Relaxed structures from a DFT study of AlMe3 adsorbed on bare rutile GeO2(110)

They can include metastable forms and reference structures, such as a clean host or a free molecule. Learned potentials proposed many of the starting structures, and made any amorphous part.

A slab (AlC3Ge48H9O96), relaxed in r2SCAN+rVV10 with the first 72 atoms held:
157
Lattice="10.6193 0 0 3.3333 10.0826 0 0 0 33" pbc="T T F"
O 6.471 0.84 5
O 8.796 2.521 5
O 11.121 4.201 5
O 2.828 5.881 5
O 5.153 7.562 5
O 7.479 9.242 5
Ge 5.308 0 6.067
Ge 7.633 1.681 6.067
Ge 9.959 3.361 6.067
Ge 12.284 5.041 6.067
Ge 3.99 6.722 6.067
Ge 6.316 8.402 6.067
O 8.778 0.096 6.162
O 4.163 1.584 6.163
O 11.103 1.776 6.162
O 6.489 3.264 6.163
O 2.809 3.457 6.162
O 8.814 4.944 6.163
O 5.135 5.137 6.162
O 11.139 6.625 6.163
O 7.46 6.818 6.162
O 2.846 8.305 6.163
O 9.786 8.498 6.162
O 5.171 9.986 6.163
Ge 10.618 0 6.459
Ge 2.324 1.68 6.459
Ge 4.649 3.361 6.459
Ge 6.975 5.041 6.459
Ge 9.3 6.722 6.459
Ge 11.626 8.402 6.459
O 6.47 0.84 7.44
O 8.796 2.52 7.44
O 11.121 4.2 7.44
O 2.827 5.881 7.44
O 5.153 7.561 7.44
O 7.478 9.242 7.44
O 10.617 0 8.256
O 2.323 1.68 8.256
O 4.649 3.361 8.256
O 6.974 5.041 8.256
O 9.299 6.722 8.256
O 11.625 8.402 8.256
Ge 6.47 0.84 9.282
Ge 8.795 2.52 9.282
Ge 11.121 4.2 9.282
Ge 2.827 5.881 9.282
Ge 5.152 7.561 9.282
Ge 7.478 9.242 9.282
O 8.347 0.692 9.391
O 4.593 0.988 9.39
O 10.672 2.372 9.391
O 6.918 2.668 9.39
O 2.378 4.053 9.391
O 9.244 4.349 9.39
O 4.704 5.733 9.391
O 11.569 6.029 9.39
O 7.029 7.413 9.391
O 3.276 7.71 9.39
O 9.355 9.094 9.391
O 5.601 9.39 9.39
Ge 1.161 0.84 9.512
Ge 3.486 2.52 9.512
Ge 5.811 4.201 9.512
Ge 8.137 5.881 9.512
Ge 10.462 7.562 9.512
Ge 12.788 9.242 9.512
O 10.617 -0.001 10.677
O 2.323 1.68 10.677
O 4.649 3.36 10.677
O 6.974 5.041 10.677
O 9.3 6.721 10.677
O 11.625 8.402 10.677
O 6.471 0.836 11.244
O 8.796 2.52 11.249
O 11.124 4.198 11.244
O 2.848 5.904 11.257
O 5.15 7.565 11.259
O 7.449 9.229 11.257
Ge 7.627 1.682 12.409
Ge 9.958 3.366 12.409
Ge 1.679 5.052 12.387
Ge 8.625 10.072 12.387
O 8.743 0.155 12.545
O 4.2 1.535 12.527
O 11.057 1.827 12.545
O 6.528 3.208 12.536
O 2.774 3.509 12.523
O 8.854 4.889 12.536
O 5.105 5.174 12.546
O 11.173 6.574 12.527
Ge 4.029 6.745 12.487
O 7.434 6.857 12.546
Ge 6.28 8.371 12.487
O 9.747 8.548 12.524
Ge 10.617 -0.001 12.633
Ge 2.324 1.685 12.614
Ge 4.65 3.36 12.636
Ge 6.972 5.043 12.648
Ge 9.299 6.72 12.636
O 2.873 8.274 12.561
Ge 11.62 8.402 12.614
O 5.192 9.949 12.56
O 6.473 0.836 13.663
O 8.796 2.52 13.668
O 11.123 4.197 13.663
O 2.809 5.872 13.652
O 5.153 7.561 13.74
O 7.492 9.257 13.653
O 10.6 0.023 14.536
O 2.326 1.715 14.459
O 4.652 3.345 14.486
O 6.989 5.019 14.493
O 9.313 6.713 14.486
O 11.591 8.41 14.459
Ge 2.818 5.885 15.43
Ge 7.477 9.252 15.43
Ge 6.473 0.841 15.453
Ge 8.791 2.526 15.453
Ge 11.119 4.198 15.453
O 4.615 5.743 15.727
O 7.048 7.501 15.727
O 3.244 7.659 15.706
O 5.659 9.404 15.706
O 8.333 0.737 15.778
Ge 1.221 0.859 15.751
O 4.636 0.945 15.756
O 10.633 2.4 15.778
O 6.964 2.608 15.778
O 2.33 4.102 15.759
Ge 5.79 4.223 15.842
O 9.287 4.287 15.778
Ge 8.123 5.908 15.842
O 11.597 5.975 15.756
O 9.323 9.155 15.759
Ge 12.75 9.191 15.751
Ge 3.503 2.538 15.853
Ge 10.44 7.551 15.853
Ge 5.155 7.559 15.956
O 2.31 1.697 16.903
O 4.662 3.353 16.938
O 6.951 5.073 16.918
O 9.302 6.706 16.938
O 11.613 8.419 16.903
O 3.36 10.042 16.965
C 5.154 7.559 17.911
H 5.758 6.717 18.248
H 4.137 7.421 18.289
H 5.609 8.478 18.289
Al 3.487 9.866 18.737
H 2.503 0.738 19.225
H 12.463 7.938 19.23
H 1.258 1.881 19.627
H 11.764 9.48 19.619
C 1.505 0.815 19.656
C 12.699 8.912 19.656
H 1.545 0.515 20.707
H 12.967 8.788 20.709

A slab (AlC3Ge48H9O96), relaxed in r2SCAN+rVV10 with the first 72 atoms held:
157
Lattice="10.6193 0 0 3.3333 10.0826 0 0 0 33" pbc="T T F"
O 6.471 0.84 5
O 8.796 2.521 5
O 11.121 4.201 5
O 2.828 5.881 5
O 5.153 7.562 5
O 7.479 9.242 5
Ge 5.308 0 6.067
Ge 7.633 1.681 6.067
Ge 9.959 3.361 6.067
Ge 12.284 5.041 6.067
Ge 3.99 6.722 6.067
Ge 6.316 8.402 6.067
O 8.778 0.096 6.162
O 4.163 1.584 6.163
O 11.103 1.776 6.162
O 6.489 3.264 6.163
O 2.809 3.457 6.162
O 8.814 4.944 6.163
O 5.135 5.137 6.162
O 11.139 6.625 6.163
O 7.46 6.818 6.162
O 2.846 8.305 6.163
O 9.786 8.498 6.162
O 5.171 9.986 6.163
Ge 10.618 0 6.459
Ge 2.324 1.68 6.459
Ge 4.649 3.361 6.459
Ge 6.975 5.041 6.459
Ge 9.3 6.722 6.459
Ge 11.626 8.402 6.459
O 6.47 0.84 7.44
O 8.796 2.52 7.44
O 11.121 4.2 7.44
O 2.827 5.881 7.44
O 5.153 7.561 7.44
O 7.478 9.242 7.44
O 10.617 0 8.256
O 2.323 1.68 8.256
O 4.649 3.361 8.256
O 6.974 5.041 8.256
O 9.299 6.722 8.256
O 11.625 8.402 8.256
Ge 6.47 0.84 9.282
Ge 8.795 2.52 9.282
Ge 11.121 4.2 9.282
Ge 2.827 5.881 9.282
Ge 5.152 7.561 9.282
Ge 7.478 9.242 9.282
O 8.347 0.692 9.391
O 4.593 0.988 9.39
O 10.672 2.372 9.391
O 6.918 2.668 9.39
O 2.378 4.053 9.391
O 9.244 4.349 9.39
O 4.704 5.733 9.391
O 11.569 6.029 9.39
O 7.029 7.413 9.391
O 3.276 7.71 9.39
O 9.355 9.094 9.391
O 5.601 9.39 9.39
Ge 1.161 0.84 9.512
Ge 3.486 2.52 9.512
Ge 5.811 4.201 9.512
Ge 8.137 5.881 9.512
Ge 10.462 7.562 9.512
Ge 12.788 9.242 9.512
O 10.617 -0.001 10.677
O 2.323 1.68 10.677
O 4.649 3.36 10.677
O 6.974 5.041 10.677
O 9.3 6.721 10.677
O 11.625 8.402 10.677
O 6.471 0.836 11.244
O 8.796 2.52 11.249
O 11.124 4.198 11.244
O 2.848 5.904 11.257
O 5.15 7.565 11.259
O 7.449 9.229 11.257
Ge 7.627 1.682 12.409
Ge 9.958 3.366 12.409
Ge 1.679 5.052 12.387
Ge 8.625 10.072 12.387
O 8.744 0.155 12.545
O 4.2 1.535 12.527
O 11.057 1.827 12.545
O 6.528 3.208 12.536
O 2.774 3.509 12.523
O 8.854 4.889 12.536
O 5.105 5.174 12.546
O 11.173 6.574 12.527
Ge 4.03 6.745 12.487
O 7.434 6.857 12.546
Ge 6.28 8.371 12.487
O 9.747 8.548 12.524
Ge 10.617 -0.001 12.633
Ge 2.324 1.685 12.614
Ge 4.65 3.36 12.636
Ge 6.972 5.043 12.647
Ge 9.299 6.72 12.636
O 2.873 8.274 12.561
Ge 11.62 8.402 12.614
O 5.192 9.949 12.56
O 6.473 0.836 13.663
O 8.796 2.52 13.668
O 11.123 4.197 13.663
O 2.809 5.872 13.652
O 5.153 7.561 13.74
O 7.492 9.257 13.653
O 10.601 0.023 14.536
O 2.326 1.715 14.459
O 4.652 3.345 14.486
O 6.99 5.019 14.492
O 9.313 6.713 14.486
O 11.591 8.41 14.459
Ge 2.818 5.885 15.43
Ge 7.477 9.252 15.431
Ge 6.473 0.841 15.453
Ge 8.791 2.526 15.452
Ge 11.119 4.198 15.453
O 4.615 5.743 15.726
O 7.048 7.501 15.727
O 3.244 7.659 15.706
O 5.659 9.404 15.706
O 8.333 0.737 15.778
Ge 1.221 0.859 15.751
O 4.636 0.945 15.757
O 10.634 2.4 15.777
O 6.964 2.608 15.777
O 2.33 4.102 15.759
Ge 5.79 4.223 15.841
O 9.287 4.287 15.778
Ge 8.123 5.908 15.842
O 11.597 5.975 15.756
O 9.323 9.155 15.759
Ge 12.75 9.191 15.751
Ge 3.503 2.539 15.853
Ge 10.44 7.551 15.853
Ge 5.155 7.558 15.957
O 2.31 1.698 16.903
O 4.663 3.353 16.938
O 6.951 5.073 16.918
O 9.303 6.706 16.938
O 11.614 8.419 16.903
O 3.361 10.043 16.965
C 5.153 7.558 17.911
H 5.75 6.709 18.247
H 4.135 7.428 18.288
H 5.617 8.472 18.29
Al 3.485 9.871 18.737
H 2.515 0.724 19.202
H 12.451 7.962 19.262
H 11.737 9.515 19.566
C 1.528 0.787 19.657
H 1.279 1.853 19.671
C 12.672 8.954 19.655
H 1.589 0.453 20.697
H 12.91 8.871 20.719

A slab (AlC3Ge48H9O96), relaxed in r2SCAN+rVV10 with the first 72 atoms held:
157
Lattice="10.6193 0 0 3.3333 10.0826 0 0 0 33" pbc="T T F"
O 6.471 0.84 5
O 8.796 2.521 5
O 11.121 4.201 5
O 2.828 5.881 5
O 5.153 7.562 5
O 7.479 9.242 5
Ge 5.308 0 6.067
Ge 7.633 1.681 6.067
Ge 9.959 3.361 6.067
Ge 12.284 5.041 6.067
Ge 3.99 6.722 6.067
Ge 6.316 8.402 6.067
O 8.778 0.096 6.162
O 4.163 1.584 6.163
O 11.103 1.776 6.162
O 6.489 3.264 6.163
O 2.809 3.457 6.162
O 8.814 4.944 6.163
O 5.135 5.137 6.162
O 11.139 6.625 6.163
O 7.46 6.818 6.162
O 2.846 8.305 6.163
O 9.786 8.498 6.162
O 5.171 9.986 6.163
Ge 10.618 0 6.459
Ge 2.324 1.68 6.459
Ge 4.649 3.361 6.459
Ge 6.975 5.041 6.459
Ge 9.3 6.722 6.459
Ge 11.626 8.402 6.459
O 6.47 0.84 7.44
O 8.796 2.52 7.44
O 11.121 4.2 7.44
O 2.827 5.881 7.44
O 5.153 7.561 7.44
O 7.478 9.242 7.44
O 10.617 0 8.256
O 2.323 1.68 8.256
O 4.649 3.361 8.256
O 6.974 5.041 8.256
O 9.299 6.722 8.256
O 11.625 8.402 8.256
Ge 6.47 0.84 9.282
Ge 8.795 2.52 9.282
Ge 11.121 4.2 9.282
Ge 2.827 5.881 9.282
Ge 5.152 7.561 9.282
Ge 7.478 9.242 9.282
O 8.347 0.692 9.391
O 4.593 0.988 9.39
O 10.672 2.372 9.391
O 6.918 2.668 9.39
O 2.378 4.053 9.391
O 9.244 4.349 9.39
O 4.704 5.733 9.391
O 11.569 6.029 9.39
O 7.029 7.413 9.391
O 3.276 7.71 9.39
O 9.355 9.094 9.391
O 5.601 9.39 9.39
Ge 1.161 0.84 9.512
Ge 3.486 2.52 9.512
Ge 5.811 4.201 9.512
Ge 8.137 5.881 9.512
Ge 10.462 7.562 9.512
Ge 12.788 9.242 9.512
O 10.617 -0.001 10.677
O 2.323 1.68 10.677
O 4.649 3.36 10.677
O 6.974 5.041 10.677
O 9.3 6.721 10.677
O 11.625 8.402 10.677
O 2.823 5.885 11.246
O 6.467 0.844 11.251
O 8.796 2.523 11.254
O 11.116 4.208 11.252
O 5.147 7.568 11.251
O 7.476 9.243 11.254
Ge 5.304 0.004 12.415
Ge 7.63 1.685 12.415
Ge 9.959 3.363 12.424
Ge 12.282 5.04 12.418
Ge 3.99 6.722 12.414
Ge 6.312 8.402 12.421
O 8.736 0.148 12.532
O 4.198 1.534 12.539
O 11.065 1.829 12.526
O 6.524 3.215 12.539
O 2.771 3.507 12.531
O 8.848 4.895 12.539
O 5.099 5.189 12.529
O 7.421 6.871 12.525
O 2.874 8.257 12.55
O 9.749 8.555 12.532
O 5.207 9.937 12.539
Ge 10.616 0.004 12.632
Ge 2.321 1.683 12.645
Ge 4.647 3.363 12.644
Ge 6.972 5.044 12.644
O 11.176 6.583 12.55
Ge 9.295 6.724 12.63
Ge 11.62 8.409 12.637
O 6.47 0.84 13.674
O 8.793 2.513 13.678
O 11.118 4.192 13.678
O 2.836 5.872 13.653
O 5.16 7.562 13.674
O 7.484 9.242 13.678
O 10.606 0.025 14.471
O 2.318 1.689 14.487
O 4.648 3.362 14.487
O 6.965 5.049 14.486
O 9.276 6.74 14.468
O 11.596 8.444 14.507
Ge 2.823 5.888 15.449
Ge 6.464 0.848 15.468
Ge 8.792 2.522 15.475
Ge 11.112 4.216 15.492
Ge 5.143 7.574 15.483
Ge 7.476 9.245 15.474
O 11.594 6.008 15.641
O 2.337 4.122 15.739
O 4.653 5.797 15.745
O 3.292 7.68 15.656
O 8.298 0.729 15.788
O 4.629 0.935 15.768
O 10.625 2.434 15.772
O 6.957 2.617 15.767
O 9.267 4.307 15.754
O 6.985 7.476 15.77
Ge 10.44 7.548 15.801
O 9.331 9.151 15.785
Ge 12.806 9.255 15.808
O 5.631 9.353 15.757
Ge 1.161 0.86 15.858
Ge 3.478 2.535 15.861
Ge 5.799 4.211 15.862
Ge 8.116 5.884 15.857
O 10.598 0.017 16.904
O 2.318 1.696 16.928
O 4.641 3.369 16.927
O 6.96 5.049 16.929
O 9.288 6.743 16.901
O 11.686 8.308 16.943
H 1.819 4.862 18.091
H 10.708 5.373 18.102
H 4.091 6.582 18.128
H 4.101 8.372 18.259
C 11.692 5.517 18.56
Al 12.271 7.436 18.636
C 3.649 7.45 18.636
H 11.607 5.142 19.587
H 3.983 7.349 19.677
H 10.25 8.552 19.781
C 11.332 8.581 19.935
H 11.659 9.622 19.862
H 11.527 8.245 20.957

A slab (AlC3Ge48H9O96), relaxed in r2SCAN+rVV10 with the first 72 atoms held:
157
Lattice="10.6193 0 0 3.3333 10.0826 0 0 0 33" pbc="T T F"
O 6.471 0.84 5
O 8.796 2.521 5
O 11.121 4.201 5
O 2.828 5.881 5
O 5.153 7.562 5
O 7.479 9.242 5
Ge 5.308 0 6.067
Ge 7.633 1.681 6.067
Ge 9.959 3.361 6.067
Ge 12.284 5.041 6.067
Ge 3.99 6.722 6.067
Ge 6.316 8.402 6.067
O 8.778 0.096 6.162
O 4.163 1.584 6.163
O 11.103 1.776 6.162
O 6.489 3.264 6.163
O 2.809 3.457 6.162
O 8.814 4.944 6.163
O 5.135 5.137 6.162
O 11.139 6.625 6.163
O 7.46 6.818 6.162
O 2.846 8.305 6.163
O 9.786 8.498 6.162
O 5.171 9.986 6.163
Ge 10.618 0 6.459
Ge 2.324 1.68 6.459
Ge 4.649 3.361 6.459
Ge 6.975 5.041 6.459
Ge 9.3 6.722 6.459
Ge 11.626 8.402 6.459
O 6.47 0.84 7.44
O 8.796 2.52 7.44
O 11.121 4.2 7.44
O 2.827 5.881 7.44
O 5.153 7.561 7.44
O 7.478 9.242 7.44
O 10.617 0 8.256
O 2.323 1.68 8.256
O 4.649 3.361 8.256
O 6.974 5.041 8.256
O 9.299 6.722 8.256
O 11.625 8.402 8.256
Ge 6.47 0.84 9.282
Ge 8.795 2.52 9.282
Ge 11.121 4.2 9.282
Ge 2.827 5.881 9.282
Ge 5.152 7.561 9.282
Ge 7.478 9.242 9.282
O 8.347 0.692 9.391
O 4.593 0.988 9.39
O 10.672 2.372 9.391
O 6.918 2.668 9.39
O 2.378 4.053 9.391
O 9.244 4.349 9.39
O 4.704 5.733 9.391
O 11.569 6.029 9.39
O 7.029 7.413 9.391
O 3.276 7.71 9.39
O 9.355 9.094 9.391
O 5.601 9.39 9.39
Ge 1.161 0.84 9.512
Ge 3.486 2.52 9.512
Ge 5.811 4.201 9.512
Ge 8.137 5.881 9.512
Ge 10.462 7.562 9.512
Ge 12.788 9.242 9.512
O 10.617 -0.001 10.677
O 2.323 1.68 10.677
O 4.649 3.36 10.677
O 6.974 5.041 10.677
O 9.3 6.721 10.677
O 11.625 8.402 10.677
O 6.508 0.848 11.248
O 2.807 5.848 11.248
O 5.165 7.543 11.236
O 7.492 9.224 11.236
O 8.827 2.532 11.304
O 11.1 4.174 11.303
Ge 5.327 0.011 12.37
Ge 3.973 6.706 12.371
Ge 6.315 8.402 12.401
O 4.206 1.525 12.502
Ge 7.688 1.707 12.484
O 6.523 3.217 12.521
Ge 12.24 4.997 12.483
O 5.103 5.183 12.539
O 11.173 6.578 12.521
O 2.887 8.246 12.502
O 9.752 8.542 12.539
O 5.22 9.918 12.505
O 8.754 0.131 12.569
Ge 2.331 1.668 12.641
O 11.087 1.798 12.585
Ge 4.653 3.347 12.625
Ge 9.969 3.346 12.596
O 2.784 3.49 12.568
O 8.835 4.915 12.563
Ge 6.973 5.021 12.575
Ge 9.319 6.716 12.575
O 7.425 6.866 12.568
Ge 11.636 8.394 12.626
Ge 3.34 10.071 12.641
O 6.438 0.831 13.641
O 2.846 5.909 13.64
O 5.145 7.563 13.649
O 7.479 9.25 13.649
O 8.77 2.54 13.793
O 11.11 4.231 13.792
O 2.395 1.595 14.482
O 4.699 3.311 14.475
O 6.961 4.991 14.46
O 9.351 6.718 14.46
O 11.656 8.338 14.476
O 3.389 9.988 14.482
Ge 6.47 0.796 15.415
Ge 2.869 5.867 15.415
Ge 5.146 7.564 15.43
Ge 7.478 9.249 15.43
Ge 8.094 5.94 15.509
O 8.268 0.614 15.586
O 10.67 2.376 15.618
O 2.477 4.103 15.585
O 6.905 2.562 15.742
O 4.742 5.77 15.747
O 11.675 6.008 15.743
O 7.011 7.44 15.663
O 9.307 9.069 15.747
Ge 1.151 0.854 15.819
O 4.651 0.901 15.794
Ge 3.504 2.513 15.827
Ge 5.82 4.116 15.818
Ge 10.539 7.527 15.819
O 3.34 7.628 15.794
Ge 12.789 9.223 15.827
O 5.666 9.3 15.83
Ge 8.824 2.395 15.904
Ge 11.232 4.135 15.907
O 9.259 4.33 16.017
O 10.594 0.014 16.905
O 2.317 1.707 16.905
O 4.662 3.36 16.941
O 7.084 5.079 16.905
O 9.229 6.63 16.906
O 11.621 8.388 16.942
Al 8.711 5.086 17.751
C 8.665 2.172 17.859
C 11.499 4.216 17.861
H 8.3 1.158 18.018
H 1.958 4.269 18.014
H 7.911 2.841 18.285
H 11.083 5.129 18.296
H 9.605 2.253 18.393
H 11.152 3.337 18.392
C 8.771 5.004 19.674
H 9.371 4.186 20.071
H 7.757 4.896 20.067
H 9.181 5.939 20.066

A slab (AlC3Ge48H9O96), relaxed in r2SCAN+rVV10 with the first 72 atoms held:
157
Lattice="10.6193 0 0 3.3333 10.0826 0 0 0 33" pbc="T T F"
O 6.471 0.84 5
O 8.796 2.521 5
O 11.121 4.201 5
O 2.828 5.881 5
O 5.153 7.562 5
O 7.479 9.242 5
Ge 5.308 0 6.067
Ge 7.633 1.681 6.067
Ge 9.959 3.361 6.067
Ge 12.284 5.041 6.067
Ge 3.99 6.722 6.067
Ge 6.316 8.402 6.067
O 8.778 0.096 6.162
O 4.163 1.584 6.163
O 11.103 1.776 6.162
O 6.489 3.264 6.163
O 2.809 3.457 6.162
O 8.814 4.944 6.163
O 5.135 5.137 6.162
O 11.139 6.625 6.163
O 7.46 6.818 6.162
O 2.846 8.305 6.163
O 9.786 8.498 6.162
O 5.171 9.986 6.163
Ge 10.618 0 6.459
Ge 2.324 1.68 6.459
Ge 4.649 3.361 6.459
Ge 6.975 5.041 6.459
Ge 9.3 6.722 6.459
Ge 11.626 8.402 6.459
O 6.47 0.84 7.44
O 8.796 2.52 7.44
O 11.121 4.2 7.44
O 2.827 5.881 7.44
O 5.153 7.561 7.44
O 7.478 9.242 7.44
O 10.617 0 8.256
O 2.323 1.68 8.256
O 4.649 3.361 8.256
O 6.974 5.041 8.256
O 9.299 6.722 8.256
O 11.625 8.402 8.256
Ge 6.47 0.84 9.282
Ge 8.795 2.52 9.282
Ge 11.121 4.2 9.282
Ge 2.827 5.881 9.282
Ge 5.152 7.561 9.282
Ge 7.478 9.242 9.282
O 8.347 0.692 9.391
O 4.593 0.988 9.39
O 10.672 2.372 9.391
O 6.918 2.668 9.39
O 2.378 4.053 9.391
O 9.244 4.349 9.39
O 4.704 5.733 9.391
O 11.569 6.029 9.39
O 7.029 7.413 9.391
O 3.276 7.71 9.39
O 9.355 9.094 9.391
O 5.601 9.39 9.39
Ge 1.161 0.84 9.512
Ge 3.486 2.52 9.512
Ge 5.811 4.201 9.512
Ge 8.137 5.881 9.512
Ge 10.462 7.562 9.512
Ge 12.788 9.242 9.512
O 10.617 -0.001 10.677
O 2.323 1.68 10.677
O 4.649 3.36 10.677
O 6.974 5.041 10.677
O 9.3 6.721 10.677
O 11.625 8.402 10.677
O 11.125 4.198 11.248
O 6.47 0.839 11.253
O 8.8 2.515 11.252
O 2.83 5.874 11.252
O 5.152 7.559 11.253
O 7.48 9.239 11.251
Ge 7.635 1.679 12.419
Ge 9.958 3.362 12.414
Ge 12.284 5.042 12.422
Ge 3.988 6.719 12.42
Ge 6.317 8.397 12.414
Ge 8.643 10.078 12.416
O 8.74 0.146 12.537
O 4.198 1.528 12.534
O 11.073 1.826 12.546
O 6.528 3.211 12.527
O 8.848 4.893 12.53
O 5.101 5.187 12.539
O 11.176 6.574 12.534
O 7.423 6.867 12.54
O 2.882 8.254 12.528
O 9.749 8.548 12.54
O 5.212 9.934 12.532
Ge 2.326 1.674 12.637
Ge 4.653 3.358 12.63
O 2.772 3.5 12.551
Ge 6.976 5.038 12.646
Ge 9.301 6.719 12.646
Ge 11.626 8.4 12.645
Ge 3.331 10.079 12.632
O 6.465 0.841 13.677
O 8.792 2.521 13.675
O 11.106 4.205 13.662
O 2.832 5.89 13.674
O 5.154 7.568 13.676
O 7.478 9.242 13.674
O 2.344 1.642 14.506
O 4.674 3.341 14.468
O 6.984 5.031 14.489
O 9.298 6.717 14.488
O 11.627 8.399 14.486
O 3.337 10.067 14.47
Ge 6.471 0.837 15.474
Ge 8.801 2.509 15.476
Ge 11.126 4.195 15.462
Ge 2.834 5.867 15.486
Ge 5.154 7.561 15.472
Ge 7.483 9.235 15.469
O 2.354 4.072 15.627
O 10.651 2.407 15.709
O 11.612 5.965 15.726
O 8.314 0.733 15.76
Ge 1.139 0.823 15.812
O 4.618 0.934 15.779
Ge 3.507 2.534 15.796
O 6.96 2.608 15.775
O 9.293 4.281 15.777
O 4.679 5.777 15.752
O 6.99 7.466 15.768
O 3.321 7.65 15.766
O 9.318 9.147 15.768
O 5.647 9.35 15.781
Ge 5.826 4.201 15.861
Ge 8.145 5.872 15.867
Ge 10.468 7.547 15.861
Ge 12.783 9.223 15.859
O 2.284 1.742 16.937
O 4.642 3.355 16.904
O 6.981 5.037 16.933
O 9.306 6.714 16.929
O 11.627 8.386 16.928
O 3.344 10.065 16.904
H 2.921 4.817 18.025
H 11.741 4.947 18.022
H 9.89 2.463 18.361
C 1.993 4.484 18.509
Al 1.865 2.49 18.707
C 10.597 2.065 19.105
H 10.361 1.008 19.231
H 4.295 1.947 19.425
H 1.99 4.925 19.512
H 3.227 0.573 19.772
C 3.301 1.665 19.783
H 10.344 2.575 20.042
H 3.223 1.986 20.826

A slab (AlC3Ge48H9O96), relaxed in r2SCAN+rVV10 with the first 72 atoms held:
157
Lattice="10.6193 0 0 3.3333 10.0826 0 0 0 33" pbc="T T F"
O 6.471 0.84 5
O 8.796 2.521 5
O 11.121 4.201 5
O 2.828 5.881 5
O 5.153 7.562 5
O 7.479 9.242 5
Ge 5.308 0 6.067
Ge 7.633 1.681 6.067
Ge 9.959 3.361 6.067
Ge 12.284 5.041 6.067
Ge 3.99 6.722 6.067
Ge 6.316 8.402 6.067
O 8.778 0.096 6.162
O 4.163 1.584 6.163
O 11.103 1.776 6.162
O 6.489 3.264 6.163
O 2.809 3.457 6.162
O 8.814 4.944 6.163
O 5.135 5.137 6.162
O 11.139 6.625 6.163
O 7.46 6.818 6.162
O 2.846 8.305 6.163
O 9.786 8.498 6.162
O 5.171 9.986 6.163
Ge 10.618 0 6.459
Ge 2.324 1.68 6.459
Ge 4.649 3.361 6.459
Ge 6.975 5.041 6.459
Ge 9.3 6.722 6.459
Ge 11.626 8.402 6.459
O 6.47 0.84 7.44
O 8.796 2.52 7.44
O 11.121 4.2 7.44
O 2.827 5.881 7.44
O 5.153 7.561 7.44
O 7.478 9.242 7.44
O 10.617 0 8.256
O 2.323 1.68 8.256
O 4.649 3.361 8.256
O 6.974 5.041 8.256
O 9.299 6.722 8.256
O 11.625 8.402 8.256
Ge 6.47 0.84 9.282
Ge 8.795 2.52 9.282
Ge 11.121 4.2 9.282
Ge 2.827 5.881 9.282
Ge 5.152 7.561 9.282
Ge 7.478 9.242 9.282
O 8.347 0.692 9.391
O 4.593 0.988 9.39
O 10.672 2.372 9.391
O 6.918 2.668 9.39
O 2.378 4.053 9.391
O 9.244 4.349 9.39
O 4.704 5.733 9.391
O 11.569 6.029 9.39
O 7.029 7.413 9.391
O 3.276 7.71 9.39
O 9.355 9.094 9.391
O 5.601 9.39 9.39
Ge 1.161 0.84 9.512
Ge 3.486 2.52 9.512
Ge 5.811 4.201 9.512
Ge 8.137 5.881 9.512
Ge 10.462 7.562 9.512
Ge 12.788 9.242 9.512
O 10.617 -0.001 10.677
O 2.323 1.68 10.677
O 4.649 3.36 10.677
O 6.974 5.041 10.677
O 9.3 6.721 10.677
O 11.625 8.402 10.677
O 6.471 0.836 11.244
O 8.796 2.52 11.249
O 11.124 4.198 11.244
O 2.848 5.905 11.257
O 5.15 7.565 11.259
O 7.449 9.229 11.258
Ge 7.627 1.682 12.41
Ge 9.958 3.366 12.409
Ge 1.679 5.052 12.387
Ge 8.625 10.072 12.387
O 8.743 0.155 12.546
O 4.2 1.535 12.527
O 11.057 1.827 12.545
O 6.528 3.208 12.536
O 2.774 3.509 12.524
O 8.854 4.889 12.536
O 5.105 5.174 12.546
O 11.173 6.574 12.528
Ge 4.03 6.746 12.487
O 7.434 6.857 12.546
Ge 6.28 8.371 12.487
O 9.747 8.548 12.524
Ge 10.617 -0.001 12.633
Ge 2.325 1.685 12.614
Ge 4.65 3.36 12.636
Ge 6.972 5.043 12.648
Ge 9.299 6.72 12.636
O 2.873 8.274 12.561
Ge 11.619 8.402 12.614
O 5.191 9.949 12.56
O 6.473 0.836 13.664
O 8.796 2.52 13.669
O 11.123 4.197 13.663
O 2.809 5.872 13.652
O 5.153 7.561 13.74
O 7.492 9.256 13.653
O 10.6 0.023 14.536
O 2.326 1.714 14.459
O 4.652 3.345 14.486
O 6.99 5.019 14.492
O 9.313 6.714 14.486
O 11.591 8.411 14.459
Ge 2.818 5.886 15.43
Ge 7.477 9.252 15.431
Ge 6.473 0.841 15.453
Ge 8.791 2.526 15.452
Ge 11.119 4.198 15.453
O 4.615 5.743 15.725
O 7.047 7.501 15.729
O 3.244 7.66 15.705
O 5.66 9.404 15.708
O 8.333 0.737 15.778
Ge 1.222 0.86 15.751
O 4.636 0.945 15.757
O 10.633 2.4 15.777
O 6.964 2.608 15.778
O 2.33 4.102 15.758
Ge 5.79 4.223 15.841
O 9.287 4.287 15.778
Ge 8.123 5.908 15.842
O 11.597 5.975 15.756
O 9.323 9.155 15.76
Ge 12.75 9.191 15.751
Ge 3.503 2.539 15.853
Ge 10.44 7.551 15.853
Ge 5.154 7.558 15.958
O 2.309 1.699 16.903
O 4.662 3.353 16.938
O 6.951 5.073 16.918
O 9.303 6.706 16.938
O 11.615 8.418 16.904
O 3.361 10.044 16.965
C 5.148 7.553 17.912
H 5.739 6.7 18.248
H 4.127 7.427 18.285
H 5.614 8.464 18.296
Al 3.487 9.878 18.738
H 2.538 0.688 19.181
H 12.427 8 19.285
H 11.723 9.566 19.543
C 1.559 0.754 19.655
H 1.326 1.823 19.697
C 12.652 8.999 19.658
H 1.634 0.395 20.686
H 12.874 8.938 20.727
